Relaxed point defects in LaTlO3 (P63cm)

Each is one defect in a periodic cell, named by the atoms that it adds and removes. Nearby atoms may have rearranged, and its site needn't be the most stable one. Unless it was free, the lattice is the bulk crystal's, which may come from another functional.

One interstitial Tl atom (La18O54Tl19, charge +1), loosely relaxed in r2SCAN:
91
Lattice="10.1936 5.8853 0 0 11.7706 0 0 0 12.4481" pbc="T T T"
Tl 2.253 11.772 -0.001
Tl 9.077 11.773 0.003
O 3.397 1.979 0.254
O 6.797 3.935 0.315
O 6.798 7.837 0.317
O 3.393 9.796 0.266
O 10.186 9.816 0.297
O 10.187 13.728 0.301
O 2.343 4.078 2.103
O 5.486 5.886 2.12
O 2.344 7.7 2.107
O 9.134 7.743 2.129
O 5.745 9.934 2.108
O 5.75 13.609 2.105
O 9.129 15.801 2.13
O 2.148 11.778 2.182
O 8.946 11.771 2.157
La 3.451 2.056 2.786
La 3.443 9.725 2.801
La 0.01 3.931 2.929
La 6.782 3.934 2.932
La 0.009 7.84 2.929
La 6.784 7.84 2.93
La 10.073 5.884 3.218
La 3.408 5.888 3.33
La 6.83 11.768 3.273
O 4.594 3.788 4.039
O 7.737 5.887 4.002
O 4.594 7.986 4.043
O 1.219 2.161 4.11
O 0.986 5.885 4.099
O 1.209 9.614 4.101
O 8.02 9.659 4.075
O 4.545 11.779 4.118
O 8.016 13.877 4.074
Tl 2.444 11.795 5.097
O 6.968 11.768 5.838
O 3.425 5.884 5.872
O 10.036 5.887 5.858
Tl 4.505 3.891 6.208
Tl 1.171 5.888 6.221
Tl 7.868 5.884 6.197
Tl 4.507 7.874 6.211
Tl 7.93 9.747 6.209
Tl 7.934 13.793 6.207
Tl 0.966 2.097 6.277
Tl 0.988 9.682 6.269
Tl 4.913 11.759 6.398
O 6.761 3.94 6.504
O 6.763 7.83 6.511
O 3.478 9.838 6.565
O 10.151 9.876 6.581
O 3.478 13.695 6.558
O 10.158 13.675 6.573
O 1.033 1.845 8.392
O 4.443 4.044 8.382
O 1.269 5.886 8.36
O 8.05 5.883 8.393
O 4.445 7.724 8.382
O 1.034 9.927 8.388
O 7.822 9.941 8.356
O 7.822 13.599 8.351
O 4.714 11.77 8.495
La 3.385 1.97 9.191
La 6.774 3.936 9.153
La 6.777 7.835 9.155
La 3.386 9.8 9.193
La 10.17 9.824 9.204
La 10.17 13.721 9.197
La 3.398 5.884 9.521
La 10.149 5.884 9.561
La 6.818 11.77 9.615
O 2.166 3.797 10.283
O 5.805 5.884 10.302
O 2.165 7.977 10.284
O 8.965 7.986 10.301
O 5.592 9.667 10.311
O 2.382 11.771 10.308
O 9.223 11.773 10.311
O 5.594 13.872 10.306
O 8.964 15.553 10.3
O 3.388 5.887 12.059
O 6.824 11.77 12.134
O 10.176 5.884 12.151
Tl 2.247 3.951 12.403
Tl 5.655 5.886 12.427
Tl 2.248 7.824 12.404
Tl 9.043 7.864 12.425
Tl 5.685 9.792 12.419
Tl 5.688 13.75 12.415
Tl 9.04 15.677 12.424

One interstitial Tl atom (La18O54Tl19, charge +2, atomic moments summing to 0.9 μB), loosely relaxed in r2SCAN:
91
Lattice="10.1936 5.8853 0 0 11.7706 0 0 0 12.4481" pbc="T T T"
Tl 2.254 11.772 0.006
Tl 9.075 11.771 0.017
O 3.398 1.979 0.236
O 3.396 9.794 0.24
O 6.793 3.939 0.334
O 6.793 7.834 0.334
O 10.184 9.817 0.313
O 10.184 13.724 0.317
O 2.336 4.071 2.116
O 5.504 5.887 2.136
O 2.335 7.702 2.116
O 9.129 7.768 2.138
O 5.754 9.942 2.114
O 5.756 13.603 2.113
O 9.127 15.774 2.14
O 2.166 11.775 2.191
O 8.961 11.769 2.182
La 3.46 2.058 2.758
La 3.457 9.715 2.761
La 0.015 3.936 2.949
La 6.787 3.923 2.944
La 6.788 7.849 2.942
La 0.014 7.835 2.95
La 10.072 5.885 3.14
La 3.413 5.887 3.33
La 6.837 11.772 3.273
O 7.78 5.887 4.033
O 1.278 2.048 4.136
O 4.59 3.773 4.051
O 0.996 5.885 4.099
O 4.59 8 4.053
O 1.277 9.724 4.133
O 8.024 9.669 4.076
O 4.458 11.771 4.137
O 8.024 13.872 4.076
Tl 2.41 11.778 5.034
O 10.187 5.885 5.819
O 6.935 11.771 5.818
O 3.425 5.886 5.864
Tl 4.496 3.875 6.193
Tl 1.183 5.886 6.227
Tl 7.905 5.885 6.183
Tl 4.497 7.895 6.194
Tl 7.925 9.757 6.209
Tl 7.925 13.786 6.209
Tl 0.976 2.112 6.315
Tl 0.982 9.66 6.312
Tl 4.898 11.767 6.421
O 6.765 3.938 6.49
O 6.766 7.835 6.492
O 3.404 9.936 6.501
O 3.404 13.603 6.497
O 10.153 9.881 6.567
O 10.154 13.664 6.562
O 4.416 4.005 8.335
O 8.086 5.886 8.332
O 4.417 7.766 8.334
O 1.028 1.849 8.424
O 1.265 5.886 8.367
O 1.028 9.923 8.421
O 7.822 9.95 8.352
O 7.822 13.593 8.352
O 4.699 11.772 8.516
La 6.775 3.929 9.127
La 6.775 7.845 9.125
La 3.373 1.961 9.224
La 3.373 9.812 9.222
La 10.165 9.828 9.211
La 10.165 13.715 9.208
La 3.392 5.886 9.51
La 10.152 5.885 9.59
La 6.818 11.771 9.621
O 2.171 3.812 10.287
O 5.806 5.886 10.273
O 2.17 7.961 10.287
O 8.945 7.978 10.301
O 5.596 9.655 10.305
O 2.367 11.771 10.32
O 9.219 11.772 10.323
O 5.597 13.888 10.303
O 8.946 15.564 10.302
O 3.399 5.886 12.062
O 6.823 11.771 12.144
O 10.172 5.885 12.2
Tl 2.243 3.957 12.408
Tl 5.661 5.886 12.421
Tl 2.243 7.814 12.407
Tl 9.033 7.876 12.426
Tl 5.693 9.788 12.415
Tl 5.695 13.755 12.413
Tl 9.032 15.665 12.427

O in place of one La atom (La17O55Tl18, charge +1), loosely relaxed in r2SCAN:
90
Lattice="10.1936 5.8853 0 0 11.7706 0 0 0 12.4481" pbc="T T T"
Tl 2.238 3.873 0.009
Tl 5.717 5.884 0.008
Tl 2.241 7.891 0.008
Tl 5.66 9.806 0.043
Tl 9.064 11.773 0.044
Tl 5.662 13.734 0.045
O 6.992 7.848 0.454
O 10.089 9.637 0.454
O 3.29 9.989 0.469
O 3.289 13.541 0.468
O 10.093 13.917 0.469
O 7.012 15.695 0.466
O 2.347 4.06 2.093
O 5.501 5.883 2.094
O 2.348 7.702 2.095
O 5.716 9.896 2.138
O 8.96 11.771 2.137
O 5.713 13.649 2.136
O 9.468 7.143 2.151
O 1.367 11.777 2.175
O 9.491 16.474 2.173
O 10.19 5.886 2.651
La 3.362 1.987 3.02
La 0.038 3.898 3.01
La 6.791 3.968 3.018
La 6.798 7.801 3.01
La 0.043 7.857 3.02
La 3.369 9.777 3.018
La 6.796 11.77 3.233
La 3.4 5.881 3.297
O 4.61 3.784 4.034
O 0.978 5.881 4.032
O 4.611 7.981 4.031
O 8.03 9.636 4.001
O 4.33 11.771 3.997
O 8.03 13.906 3.997
O 1.381 2.394 4.19
O 7.43 5.888 4.189
O 1.382 9.381 4.183
O 6.797 11.769 5.729
O 3.399 5.883 5.821
Tl 1.12 1.946 6.184
Tl 4.53 3.923 6.212
Tl 1.135 5.88 6.21
Tl 7.949 5.887 6.182
Tl 4.533 7.843 6.209
Tl 1.122 9.826 6.177
Tl 7.914 9.837 6.195
Tl 4.565 11.77 6.192
Tl 7.912 13.702 6.192
O 0 0 6.431
O 6.778 7.923 6.515
O 3.475 9.829 6.5
O 10.138 9.861 6.516
O 3.471 13.709 6.509
O 10.139 13.675 6.501
O 6.779 15.618 6.507
O 1.124 1.948 8.318
O 7.943 5.885 8.316
O 1.127 9.818 8.309
O 4.44 4.079 8.385
O 1.317 5.882 8.386
O 4.439 7.683 8.384
O 7.818 9.998 8.385
O 4.755 11.769 8.379
O 7.816 13.536 8.381
La 6.795 7.86 9.12
La 3.415 9.813 9.109
La 10.182 9.817 9.122
La 3.413 13.723 9.116
La 10.183 13.719 9.111
La 6.796 15.677 9.114
La 0.001 11.767 9.242
La 3.399 5.882 9.611
La 6.797 11.768 9.621
O 8.997 7.957 10.147
O 2.398 11.766 10.131
O 8.998 15.577 10.132
O 2.166 3.741 10.378
O 5.871 5.88 10.377
O 2.163 8.026 10.377
O 5.558 9.632 10.408
O 9.269 11.773 10.41
O 5.56 13.91 10.412
O 0.004 11.764 11.869
O 3.398 5.881 12.114
O 6.796 11.769 12.173
Tl 9.097 7.78 12.31
Tl 2.19 11.765 12.299
Tl 9.101 15.755 12.298

O in place of one La atom (La17O55Tl18, charge -1), loosely relaxed in r2SCAN:
90
Lattice="10.1936 5.8853 0 0 11.7706 0 0 0 12.4481" pbc="T T T"
Tl 5.655 9.789 0.003
Tl 9.062 15.739 0.013
O 0.05 7.921 0.202
O 3.406 13.681 0.231
O 3.408 9.821 0.303
O 6.785 15.684 0.31
O 6.895 7.821 0.398
O 2.524 4.065 2.026
O 8.752 12.045 1.997
O 5.48 5.878 2.12
O 2.346 7.728 2.109
O 2.078 11.743 2.112
O 5.728 13.596 2.136
O 9.123 15.864 2.147
O 5.713 9.888 2.159
O 9.151 8.007 2.371
La 3.351 1.98 2.897
La 0.006 7.823 2.898
La 3.361 9.814 2.941
La 6.769 15.677 2.935
La 6.646 7.77 2.954
O 9.403 9.247 3.135
La 6.822 11.775 3.226
La 3.277 5.837 3.34
La 0.032 11.783 3.416
O 8.171 9.582 3.875
O 7.755 5.893 4.034
O 4.594 3.777 4.088
O 4.564 7.963 4.066
O 1.192 9.717 4.09
O 4.418 11.75 4.073
O 7.982 13.867 4.104
O 1.073 6.226 4.226
O 1.473 1.73 4.251
O 6.912 11.596 5.758
O 3.435 5.863 5.943
O 10.129 17.617 5.941
Tl 4.543 3.906 6.223
Tl 7.903 5.873 6.187
Tl 4.516 7.842 6.194
Tl 1.109 9.792 6.233
Tl 4.559 11.745 6.185
Tl 7.942 13.705 6.21
Tl 1.176 1.956 6.275
Tl 1.116 5.9 6.269
Tl 8.069 9.786 6.257
O 6.841 7.923 6.377
O 3.384 9.794 6.512
O 6.806 15.694 6.515
O 0.018 3.911 6.611
O 3.488 13.715 6.645
O 10.164 13.778 6.656
O 8.047 5.889 8.336
O 4.496 7.73 8.329
O 4.722 11.722 8.33
O 7.815 13.589 8.34
O 1.074 1.863 8.401
O 4.496 4.057 8.387
O 1.258 5.872 8.407
O 7.881 9.938 8.446
O 1.071 9.97 8.389
La 6.822 7.859 9.124
La 3.397 9.803 9.146
La 6.801 3.928 9.151
La 0.005 7.881 9.199
La 3.438 13.731 9.181
La 10.191 9.815 9.347
La 3.424 5.893 9.511
La 10.169 5.911 9.537
La 6.799 11.747 9.555
O 8.932 7.91 10.228
O 2.289 3.795 10.301
O 5.856 5.906 10.302
O 2.218 7.993 10.256
O 5.579 9.62 10.325
O 2.397 11.755 10.295
O 9.171 11.871 10.305
O 5.615 13.861 10.29
O 8.983 15.617 10.322
O 3.425 5.932 12.017
O 10.177 9.823 12.121
O 6.737 11.735 12.073
O 10.131 6.03 12.179
Tl 2.269 3.934 12.431
Tl 5.661 5.867 12.424
Tl 2.289 7.864 12.406
Tl 9.066 7.981 12.42
Tl 2.253 11.773 12.424
Tl 9.07 11.799 12.428
Tl 5.652 13.715 12.431

O in place of one La atom (La17O55Tl18, charge -3), loosely relaxed in r2SCAN:
90
Lattice="10.1936 5.8853 0 0 11.7706 0 0 0 12.4481" pbc="T T T"
O 6.78 7.861 0.138
O 0.082 7.875 0.195
O 3.423 13.677 0.21
O 3.402 9.805 0.284
O 6.828 15.694 0.253
O 2.589 4.084 1.997
O 9.053 7.475 2.011
O 5.734 9.963 2.023
O 8.785 11.982 2.01
O 5.536 5.883 2.102
O 2.38 7.722 2.088
O 2.136 11.748 2.106
O 5.758 13.615 2.124
O 9.159 15.822 2.124
La 6.819 7.855 2.824
La 3.367 1.989 2.878
La 0.032 7.799 2.873
La 3.431 9.804 2.944
La 6.821 15.699 2.906
La 0.032 0.063 3.339
La 3.343 5.846 3.342
La 6.848 11.75 3.314
O 4.525 7.88 4.033
O 8.038 9.66 4.05
O 4.645 3.773 4.075
O 7.757 5.907 4.097
O 1.236 9.697 4.054
O 4.42 11.805 4.06
O 8.033 13.892 4.083
O 1.431 1.852 4.198
O 1.105 6.191 4.201
O 6.552 9.555 4.494
O 10.184 17.635 5.936
O 3.466 5.849 5.966
O 6.953 11.811 5.971
Tl 1.164 1.991 6.244
Tl 4.579 3.906 6.208
Tl 1.136 5.873 6.246
Tl 7.957 5.89 6.231
Tl 4.661 7.846 6.154
Tl 1.175 9.799 6.174
Tl 4.613 11.784 6.168
Tl 8.008 13.78 6.22
Tl 7.982 9.838 6.364
O 3.469 9.805 6.46
O 6.838 15.701 6.546
O 0.027 7.888 6.628
O 10.167 9.813 6.617
O 3.48 13.733 6.609
O 6.91 7.85 6.7
O 4.523 7.729 8.312
O 1.126 9.948 8.324
O 4.749 11.759 8.311
O 1.095 1.88 8.381
O 4.53 4.042 8.37
O 1.282 5.852 8.387
O 8.111 5.854 8.393
O 7.892 13.637 8.387
O 7.926 9.927 8.54
La 3.449 9.808 9.079
La 6.841 7.831 9.243
La 0.041 7.868 9.182
La 3.462 13.732 9.158
La 6.842 15.693 9.175
La 0.036 3.927 9.382
La 3.454 5.888 9.459
La 0.053 11.754 9.494
La 6.837 11.798 9.525
O 2.258 8 10.225
O 2.489 11.751 10.236
O 2.333 3.795 10.275
O 5.839 5.865 10.274
O 9.016 7.868 10.295
O 5.573 9.691 10.25
O 9.222 11.873 10.298
O 5.621 13.875 10.288
O 9.034 15.572 10.289
O 3.433 5.929 11.974
O 0.083 11.733 12.004
O 6.791 11.776 12.003
O 0.027 3.92 12.092
Tl 2.281 3.936 12.41
Tl 5.665 5.883 12.414
Tl 9.122 7.848 12.433
Tl 2.315 7.854 12.382
Tl 5.657 9.827 12.366
Tl 2.304 11.744 12.394
Tl 9.096 11.751 12.432
Tl 5.687 13.717 12.432
Tl 9.114 15.706 12.432

O in place of one La atom (La17O55Tl18, charge -5), loosely relaxed in r2SCAN:
90
Lattice="10.1936 5.8853 0 0 11.7706 0 0 0 12.4481" pbc="T T T"
Tl 9.027 7.997 0.042
Tl 5.85 9.8 0.045
Tl 5.669 13.745 0.022
Tl 9.148 15.695 0.034
Tl 8.986 11.535 0.106
O 0.113 7.847 0.188
O 3.474 9.807 0.279
O 3.405 13.674 0.259
O 6.841 15.681 0.326
O 7.913 9.707 1.026
O 2.681 4.118 2.048
O 8.987 7.199 1.993
O 8.675 12.319 2.031
O 5.583 5.952 2.149
O 2.125 11.74 2.145
O 2.407 7.732 2.151
O 5.553 9.939 2.238
O 5.719 13.634 2.186
O 9.183 15.803 2.179
La 6.931 7.971 2.842
La 3.373 1.991 2.918
La 0.053 7.824 2.921
La 6.841 15.709 2.95
La 3.391 9.808 3.003
La 6.859 11.691 3.296
La 0.022 0.032 3.408
La 3.417 5.901 3.385
O 4.659 3.802 4.113
O 4.634 7.961 4.142
O 4.409 11.801 4.101
O 1.413 1.858 4.21
O 7.768 5.896 4.164
O 1.138 6.179 4.221
O 1.2 9.698 4.161
O 8.025 13.926 4.156
O 7.722 9.616 4.262
O 6.834 11.803 5.934
O 3.451 5.867 6.001
O 10.17 5.882 6.022
Tl 4.573 3.906 6.226
Tl 4.562 11.789 6.209
Tl 1.142 2.006 6.268
Tl 1.122 5.872 6.277
Tl 7.914 5.915 6.289
Tl 4.607 7.846 6.257
Tl 1.127 9.794 6.278
Tl 7.951 9.789 6.329
Tl 7.967 13.74 6.257
O 3.42 9.812 6.545
O 3.444 13.737 6.606
O 6.826 15.699 6.592
O 0.012 3.93 6.657
O 6.814 7.825 6.72
O 0.008 7.86 6.685
O 4.497 4.026 8.349
O 1.091 1.864 8.414
O 1.26 5.868 8.432
O 4.495 7.742 8.409
O 1.086 9.925 8.417
O 4.717 11.767 8.351
O 7.885 13.598 8.403
O 8.085 5.874 8.45
O 7.903 9.91 8.474
La 3.445 9.812 9.182
La 3.445 13.732 9.176
La 6.819 15.679 9.176
La 0.014 7.828 9.297
La 0.041 3.923 9.399
La 6.804 7.815 9.41
La 3.438 5.871 9.492
La 0.023 11.775 9.554
La 6.812 11.777 9.56
O 5.76 5.729 10.247
O 2.386 3.79 10.268
O 9.04 7.908 10.304
O 2.25 7.985 10.263
O 5.572 9.749 10.298
O 2.47 11.763 10.28
O 5.589 13.911 10.302
O 8.992 15.563 10.338
O 9.16 11.817 10.358
O 0.191 3.93 12.025
O 3.422 5.938 12.023
O 0.068 11.75 12.023
O 6.698 11.868 12
O 6.674 7.689 12.108
Tl 2.33 3.941 12.442
Tl 5.642 5.819 12.44
Tl 2.328 7.883 12.429
Tl 2.291 11.722 12.434

O in place of one La atom (La17O55Tl18, charge -2, atomic moments summing to 0.9 μB), loosely relaxed in r2SCAN:
90
Lattice="10.1936 5.8853 0 0 11.7706 0 0 0 12.4481" pbc="T T T"
Tl 9.11 11.747 0.007
O 6.755 7.852 0.129
O 0.084 7.882 0.223
O 3.425 13.67 0.225
O 3.433 9.806 0.314
O 6.825 15.684 0.263
O 2.596 4.08 2.006
O 9.05 7.427 1.979
O 8.787 11.964 2.036
O 5.512 5.84 2.08
O 2.388 7.723 2.092
O 5.767 9.934 2.087
O 2.143 11.737 2.112
O 5.749 13.624 2.131
O 9.146 15.816 2.129
La 6.809 7.737 2.719
La 3.355 1.988 2.887
La 0.041 7.812 2.878
La 6.816 15.692 2.914
La 3.426 9.791 2.955
La 0.036 0.041 3.339
La 6.83 11.837 3.272
La 3.342 5.843 3.352
O 4.558 7.883 4.042
O 8.035 9.607 4.05
O 4.639 3.769 4.077
O 7.748 5.909 4.081
O 1.236 9.694 4.052
O 4.442 11.789 4.068
O 8.023 13.89 4.084
O 1.424 1.839 4.208
O 1.116 6.215 4.218
O 6.655 9.492 4.353
O 6.973 11.756 5.902
O 10.165 17.626 5.931
O 3.476 5.854 5.973
Tl 1.164 1.971 6.248
Tl 4.578 3.905 6.209
Tl 7.938 5.939 6.214
Tl 4.632 7.852 6.159
Tl 1.155 9.802 6.176
Tl 4.591 11.776 6.172
Tl 8 13.78 6.22
Tl 1.156 5.899 6.257
O 3.443 9.806 6.454
Tl 8.045 9.934 6.458
O 6.844 15.717 6.526
O 0.012 7.897 6.634
O 6.931 7.985 6.627
O 10.181 9.824 6.616
O 3.484 13.727 6.609
O 4.536 7.728 8.3
O 1.113 9.953 8.327
O 4.772 11.759 8.298
O 1.087 1.893 8.371
O 4.525 4.045 8.368
O 1.273 5.857 8.388
O 8.085 5.9 8.362
O 7.869 13.614 8.372
O 7.94 9.942 8.631
La 3.443 9.813 9.069
La 0.033 7.876 9.186
La 6.836 7.851 9.243
La 3.456 13.735 9.15
La 6.838 15.703 9.152
La 0.049 3.936 9.408
La 3.448 5.89 9.457
La 0.049 11.759 9.483
La 6.827 11.801 9.58
O 2.254 8.012 10.228
O 2.492 11.752 10.228
O 2.339 3.793 10.286
O 5.836 5.866 10.259
O 9.021 7.865 10.302
O 5.554 9.694 10.261
O 9.22 11.893 10.336
O 5.619 13.885 10.286
O 9.018 15.581 10.276
O 3.425 5.931 11.967
O 0.1 11.711 11.987
O 0.033 3.919 12.097
O 6.765 11.762 12.073
Tl 2.279 3.934 12.42
Tl 5.644 5.849 12.387
Tl 9.145 7.838 12.417
Tl 2.315 7.855 12.382
Tl 5.655 9.819 12.388
Tl 2.31 11.741 12.391
Tl 5.668 13.734 12.426
Tl 9.112 15.704 12.429

O in place of one La atom (La17O55Tl18, charge -4, atomic moments summing to 0.9 μB), loosely relaxed in r2SCAN:
90
Lattice="10.1936 5.8853 0 0 11.7706 0 0 0 12.4481" pbc="T T T"
Tl 2.274 3.933 0.02
Tl 5.625 5.82 0
Tl 9.02 7.884 0.006
Tl 5.666 13.726 0.025
Tl 9.135 15.697 0.03
Tl 9.004 11.636 0.086
O 0.116 7.875 0.205
O 3.465 9.808 0.275
O 3.403 13.677 0.264
O 6.831 15.68 0.324
O 7.893 9.706 1.195
O 9.014 7.268 1.98
O 8.736 12.289 2.037
O 2.658 4.114 2.057
O 2.424 7.75 2.145
O 5.665 9.949 2.145
O 2.14 11.74 2.138
O 5.586 5.951 2.158
O 5.741 13.631 2.183
O 9.179 15.827 2.171
La 3.382 1.995 2.92
La 0.073 7.858 2.924
La 6.935 7.943 2.897
La 6.838 15.717 2.944
La 3.432 9.818 2.981
La 6.899 11.736 3.329
La 0.043 0.038 3.405
La 3.411 5.904 3.382
O 4.661 3.801 4.112
O 4.645 7.986 4.117
O 1.253 9.726 4.13
O 4.439 11.778 4.082
O 8.035 13.923 4.145
O 1.426 1.848 4.218
O 7.791 5.905 4.151
O 1.155 6.222 4.232
O 7.696 9.629 4.287
O 3.466 5.869 5.99
O 6.837 11.83 5.951
O 10.174 17.636 6.011
Tl 4.567 3.908 6.234
Tl 4.602 7.842 6.243
Tl 4.564 11.791 6.201
Tl 1.145 2.004 6.27
Tl 1.124 5.872 6.275
Tl 7.928 5.9 6.287
Tl 1.142 9.795 6.255
Tl 7.955 9.791 6.334
Tl 7.972 13.754 6.262
O 3.428 9.81 6.534
O 3.453 13.734 6.61
O 6.822 15.7 6.593
O 0.016 3.931 6.67
O 6.81 7.803 6.701
O 0.007 7.88 6.674
O 4.708 11.771 8.349
O 1.084 1.862 8.413
O 4.481 4.019 8.373
O 1.254 5.863 8.426
O 4.486 7.723 8.402
O 1.085 9.923 8.405
O 7.887 13.599 8.417
O 8.084 5.866 8.453
O 7.9 9.904 8.465
La 3.435 9.805 9.148
La 3.433 13.726 9.186
La 6.813 15.674 9.191
La 0.018 7.837 9.271
La 0.025 3.919 9.381
La 6.792 7.801 9.358
La 3.424 5.866 9.504
La 0.028 11.758 9.536
La 6.806 11.774 9.541
O 2.313 3.785 10.311
O 5.76 5.748 10.255
O 9.021 7.908 10.309
O 2.241 7.986 10.259
O 5.575 9.73 10.252
O 2.467 11.752 10.274
O 5.593 13.88 10.312
O 8.995 15.557 10.336
O 9.171 11.809 10.371
O 3.404 5.928 12.029
O 0.07 11.736 12.012
O 6.698 11.808 12.021
O 0.071 3.903 12.152
O 6.658 7.723 12.154
Tl 2.323 7.876 12.421
Tl 5.765 9.779 12.42
Tl 2.293 11.736 12.426

O in place of one Tl atom (La18O55Tl17, charge +1, atomic moments summing to 1.7 μB), loosely relaxed in r2SCAN:
90
Lattice="10.1936 5.8853 0 0 11.7706 0 0 0 12.4481" pbc="T T T"
Tl 8.989 8.006 0.022
Tl 8.99 15.535 0.023
O 0.01 3.97 0.326
O 0.01 7.799 0.326
O 6.76 7.872 0.304
O 1.689 11.776 0.336
O 6.759 15.667 0.301
O 3.5 2.164 0.403
O 3.499 9.603 0.405
O 1.804 11.769 1.678
O 5.507 5.885 2.142
O 9.117 7.705 2.104
O 9.115 15.835 2.106
O 2.282 4.091 2.186
O 2.281 7.678 2.187
O 5.776 9.952 2.174
O 8.893 11.77 2.161
O 5.777 13.589 2.175
La 3.422 2.023 2.855
La 6.757 3.902 2.934
La 6.758 7.867 2.933
La 3.422 9.746 2.855
La 10.192 9.82 2.968
La 10.191 13.718 2.967
La 3.372 5.885 3.311
La 6.777 11.77 3.338
La 10.056 5.885 3.407
O 1.213 1.992 4.01
O 4.581 3.761 4.044
O 4.581 8.007 4.045
O 1.213 9.777 4.01
O 4.246 11.77 4.004
O 0.949 5.885 4.102
O 7.748 5.884 4.085
O 8.012 9.644 4.105
O 8.011 13.893 4.106
O 3.407 5.885 5.85
O 10.157 5.886 5.914
O 6.757 11.77 5.873
Tl 1.15 1.954 6.181
Tl 4.53 3.928 6.192
Tl 1.133 5.885 6.218
Tl 7.889 5.885 6.239
Tl 4.529 7.845 6.193
Tl 1.151 9.817 6.181
Tl 7.929 9.798 6.222
Tl 4.481 11.771 6.161
Tl 7.93 13.743 6.223
O 3.394 1.985 6.528
O 0.027 3.895 6.509
O 6.777 3.937 6.532
O 6.777 7.834 6.533
O 0.027 7.875 6.507
O 3.393 9.789 6.53
O 4.647 11.77 8.333
O 1.071 1.806 8.361
O 4.475 4.069 8.358
O 1.262 5.884 8.356
O 8.089 5.884 8.397
O 4.473 7.702 8.357
O 7.886 9.903 8.365
O 1.068 9.961 8.359
O 7.887 13.638 8.365
La 3.436 2.012 9.143
La 3.435 9.761 9.143
La 0.027 3.925 9.153
La 6.782 3.934 9.171
La 0.027 7.846 9.153
La 6.781 7.837 9.17
La 3.394 5.885 9.546
La 0.015 11.769 9.505
La 6.785 11.77 9.505
O 5.609 9.675 10.249
O 2.415 11.773 10.216
O 5.61 13.865 10.248
O 2.185 3.807 10.264
O 5.816 5.885 10.313
O 2.185 7.964 10.264
O 9.212 11.77 10.294
O 9.038 7.895 10.388
O 9.038 15.646 10.389
O 3.39 5.885 12.083
O 6.774 11.769 12.059
Tl 2.282 3.926 12.436
Tl 5.65 5.885 12.446
Tl 2.282 7.842 12.436
Tl 5.618 9.828 12.424
O 0.36 11.77 12.352
Tl 9.034 11.77 12.442
Tl 5.618 13.712 12.424

O in place of one Tl atom (La18O55Tl17, charge -1), loosely relaxed in r2SCAN:
90
Lattice="10.1936 5.8853 0 0 11.7706 0 0 0 12.4481" pbc="T T T"
Tl 9.042 7.853 0.001
Tl 9.011 15.701 0.005
O 3.53 2.246 0.319
O 6.775 3.942 0.329
O 6.771 7.865 0.322
O 10.19 9.808 0.301
O 10.157 13.732 0.298
O 5.491 5.894 2.136
O 2.384 7.854 2.058
O 5.603 9.973 2.069
O 8.897 11.77 2.136
O 2.27 4.13 2.182
O 9.114 7.761 2.182
O 5.781 13.589 2.164
O 9.105 15.806 2.187
O 2.161 11.728 2.426
La 3.348 13.683 2.797
La 6.774 7.85 2.924
La 10.163 13.755 2.923
La 6.77 3.923 2.958
La 10.181 9.817 2.97
La 3.335 9.912 3.096
La 3.389 5.89 3.311
La 0.05 11.781 3.286
La 6.778 11.796 3.339
O 1.201 2.149 4.112
O 4.579 3.8 4.07
O 0.967 5.946 4.087
O 7.723 5.908 4.084
O 4.619 7.976 4.1
O 7.95 9.688 4.077
O 4.444 11.815 4.143
O 8.005 13.852 4.088
O 1.157 9.6 4.152
O 3.401 5.878 5.867
O 0.013 11.771 5.853
O 6.798 11.775 5.917
Tl 4.515 3.892 6.2
Tl 1.131 5.888 6.211
Tl 7.947 5.881 6.207
Tl 4.544 7.835 6.222
Tl 7.933 9.802 6.206
Tl 7.936 13.736 6.212
Tl 1.16 1.934 6.251
Tl 1.121 9.824 6.276
Tl 4.532 11.789 6.273
O 0.013 3.897 6.536
O 6.791 3.924 6.523
O 3.408 9.805 6.518
O 6.808 7.838 6.552
O 3.403 13.725 6.633
O 10.19 13.741 6.585
O 1.294 5.871 8.342
O 7.866 9.942 8.341
O 7.85 13.583 8.349
O 1.114 1.75 8.441
O 4.456 4.012 8.368
O 8.124 5.862 8.366
O 4.465 7.699 8.371
O 1.116 9.96 8.432
O 4.625 11.744 8.439
La 0.016 3.896 9.147
La 6.842 7.827 9.147
La 6.815 15.676 9.142
La 3.443 9.729 9.2
La 10.184 13.716 9.154
La 3.431 1.986 9.261
La 3.403 5.848 9.533
La 6.812 11.767 9.52
La 10.167 17.626 9.669
O 2.182 3.818 10.267
O 5.834 5.87 10.289
O 2.166 7.899 10.28
O 8.971 8.031 10.271
O 5.68 9.641 10.285
O 9.233 11.749 10.286
O 5.633 13.861 10.265
O 8.962 15.481 10.276
O 2.481 11.628 10.573
O 2.717 11.318 11.939
O 9.847 5.885 12.023
O 3.344 9.969 12.01
O 3.397 5.923 12.073
O 6.814 11.798 12.055
Tl 2.265 3.964 12.443
Tl 5.661 5.894 12.427
Tl 2.193 7.857 12.4
Tl 5.713 9.857 12.405
Tl 9.065 11.758 12.43
Tl 5.658 13.761 12.434
